Relaxed structures from a DFT study of these cases:
- bulk polar (Pca21) ZrO2; stress-free
- bulk rock-salt TaC; stress-free
- a shorted capacitor of polar (Pca21) ZrO2 (001) between Ta-ended TaC(111) electrodes; 8 cation planes thick, rock-salt TaC strained to fit the film, abrupt single-domain model

They can include metastable forms, forms that only their symmetry keeps from distorting, and reference structures, such as a clean host or a free molecule. Many lattices were held, and may come from another functional. Learned potentials proposed many of the starting structures, and made any amorphous part.

A periodic stack of film and electrode (30 C, 96 O, 40 Ta and 48 Zr atoms), relaxed in r2SCAN+rVV10 with its third lattice vector free:
214
Lattice="5.2694 0 0 0 15.1772 0 -0.2405 -4.696 31.0449" pbc="T T T"
Zr 5.097 5.104 0.031
Zr 2.457 7.698 0.004
Zr 2.432 2.568 0.054
Zr 5.011 15.128 0.089
O 3.402 6.042 0.721
O 0.782 11.761 0.738
O 3.338 0.942 0.823
O 0.719 1.62 0.756
O 0.754 6.697 0.841
O 3.44 11.125 0.781
O 3.994 3.574 1.103
O 1.369 4.067 1.121
O 3.999 8.682 1.1
O 1.362 9.134 1.09
O 1.353 14.171 1.082
O 3.99 13.694 1.215
Zr 2.71 -0.105 2.541
Zr 0.078 2.616 2.524
Zr 2.722 5.041 2.507
Zr 0.096 7.721 2.514
Zr 2.741 10.07 2.495
Zr 0.101 12.719 2.514
O 4.494 0.923 3.223
O 1.86 1.634 3.203
O 4.502 6.006 3.202
O 1.866 6.701 3.249
O 4.515 11.044 3.231
O 1.887 11.753 3.222
O 3.771 3.635 3.71
O 1.141 4.012 3.716
O 3.78 8.685 3.727
O 1.159 9.085 3.727
O 1.141 14.118 3.727
O 3.786 13.727 3.772
Zr 2.403 2.632 5.039
Zr 5.042 5.007 5.042
Zr 5.032 -0.074 5.066
Zr 2.405 7.704 5.064
Zr 5.04 10.054 5.064
Zr 2.404 12.741 5.072
O 3.256 0.915 5.718
O 0.623 1.657 5.706
O 3.263 5.982 5.715
O 0.624 6.719 5.723
O 3.258 11.029 5.729
O 0.617 11.774 5.724
O 3.978 3.614 6.273
O 1.343 4.021 6.276
O 3.972 8.669 6.296
O 1.336 9.083 6.298
O 3.968 13.727 6.312
O 1.334 14.139 6.294
Zr 2.735 -0.071 7.596
Zr 0.1 2.637 7.577
Zr 2.737 4.994 7.579
Zr 0.102 7.7 7.596
Zr 2.735 10.053 7.603
Zr 0.098 12.754 7.603
O 4.522 0.909 8.234
O 1.887 1.663 8.23
O 4.523 5.969 8.234
O 1.889 6.722 8.237
O 4.525 11.02 8.236
O 1.891 11.789 8.231
O 1.172 -1.035 8.842
O 3.806 3.61 8.823
O 1.171 4.021 8.824
O 3.808 8.665 8.843
O 1.171 9.082 8.846
O 3.805 13.727 8.85
Zr 5.035 -0.073 10.129
Zr 2.407 2.637 10.113
Zr 5.043 4.994 10.114
Zr 2.4 7.703 10.13
Zr 5.025 10.051 10.137
Zr 2.391 12.756 10.136
O 3.219 11.003 10.735
O 0.584 11.804 10.734
O 3.247 0.902 10.761
O 0.613 1.67 10.752
O 3.248 5.961 10.752
O 0.612 6.729 10.763
O 3.953 -1.454 11.385
O 1.314 -1.029 11.387
O 3.97 3.609 11.366
O 1.336 4.023 11.365
O 3.948 8.66 11.39
O 1.317 9.086 11.385
Zr 0.11 2.636 12.639
Zr 2.744 4.998 12.639
Zr 2.744 -0.081 12.658
Zr 0.109 7.714 12.661
Zr 2.724 10.062 12.668
Zr 0.089 12.745 12.667
O 4.549 10.967 13.204
O 1.916 11.842 13.203
O 4.546 0.897 13.276
O 1.916 1.682 13.262
O 4.549 5.952 13.263
O 1.91 6.736 13.278
O 3.812 -1.463 13.928
O 1.186 -1.014 13.934
O 3.834 3.614 13.91
O 1.198 4.021 13.908
O 3.82 8.646 13.938
O 1.177 9.096 13.931
Zr 2.431 2.624 15.146
Zr 5.064 5.018 15.149
Zr 5.026 -0.083 15.193
Zr 2.387 7.716 15.199
Zr 4.96 10.032 15.193
Zr 2.325 12.771 15.188
O 3.153 10.987 15.628
O 0.516 11.821 15.618
O 3.268 0.904 15.77
O 0.669 1.642 15.798
O 3.299 5.99 15.799
O 0.629 6.734 15.775
O 3.858 -1.475 16.464
O 3.983 3.619 16.486
O 1.349 4.02 16.477
O 1.222 9.108 16.472
O 1.202 -1.006 16.564
O 3.834 8.632 16.57
Zr -0.04 -2.495 17.676
Zr 2.812 -0.158 17.742
Zr 0.186 2.66 17.653
Zr 2.811 4.984 17.665
Zr 2.601 10.115 17.687
Zr 0.173 7.799 17.764
O 4.476 10.812 18.094
O 1.831 11.98 18.093
O 4.191 1.261 18.279
O 1.536 6.368 18.293
O 1.603 1.396 18.64
O 4.219 6.256 18.65
Ta 1.656 -3.032 20.211
Ta 4.282 10.643 20.221
Ta 4.231 -1.477 20.348
Ta 4.21 1.57 20.334
Ta 1.55 3.05 20.333
Ta 4.18 4.607 20.344
Ta 1.559 0.091 20.382
Ta 1.562 6.086 20.36
Ta 4.177 7.55 20.408
Ta 1.577 9.103 20.376
C -0.126 -3.024 21.504
C 2.457 -1.495 21.517
C 5.073 0.049 21.53
C 2.506 10.638 21.519
C 2.482 1.56 21.565
C 5.083 3.081 21.594
C 2.446 4.574 21.602
C -0.165 6.087 21.596
C 2.428 7.587 21.58
C 5.079 9.115 21.555
Ta 3.355 -3.02 22.797
Ta 0.716 -1.493 22.821
Ta 0.72 10.654 22.81
Ta 3.352 0.027 22.852
Ta 0.703 1.538 22.868
Ta 3.331 3.061 22.894
Ta 0.7 4.586 22.907
Ta 3.339 6.102 22.915
Ta 0.707 7.605 22.912
Ta 3.346 9.127 22.86
C 1.616 -3.02 24.158
C 4.232 -1.499 24.171
C 1.588 0.03 24.199
C 4.215 1.559 24.224
C 1.58 9.119 24.22
C 4.244 10.636 24.175
C 1.572 3.074 24.251
C 4.205 4.585 24.269
C 1.564 6.09 24.276
C 4.202 7.603 24.26
Ta -0.152 -3.024 25.443
Ta 2.473 -1.493 25.47
Ta -0.169 0.037 25.508
Ta 2.472 1.57 25.543
Ta 2.478 10.607 25.479
Ta -0.186 3.101 25.605
Ta 2.429 4.597 25.643
Ta 2.449 7.58 25.615
Ta -0.176 9.086 25.564
Ta -0.194 6.082 25.661
C 3.355 -3.006 26.769
C 0.725 -1.503 26.783
C 3.363 -0.001 26.804
C 0.7 1.495 26.829
C 0.712 10.669 26.793
C 3.308 3.029 26.919
C 3.335 9.158 26.872
C 0.695 4.577 27.002
C 3.348 6.117 27.001
C 0.705 7.628 26.958
Ta 1.586 -2.994 28.052
Ta 4.254 -1.522 28.066
Ta 1.627 -0.034 28.091
Ta 4.217 1.468 28.111
Ta 1.534 2.954 28.13
Ta 4.189 4.536 28.149
Ta 1.59 9.227 28.126
Ta 4.21 10.71 28.076
Ta 1.583 6.141 28.192
Ta 4.196 7.73 28.171
O 0.673 -4.437 29.42
O 3.33 -2.928 29.425
O 0.831 -1.493 29.493
O 3.463 -0.128 29.478
O 0.699 1.296 29.451
O 3.371 9.364 29.602
Zr 4.84 5.441 31.012
Zr 2.207 7.935 30.981
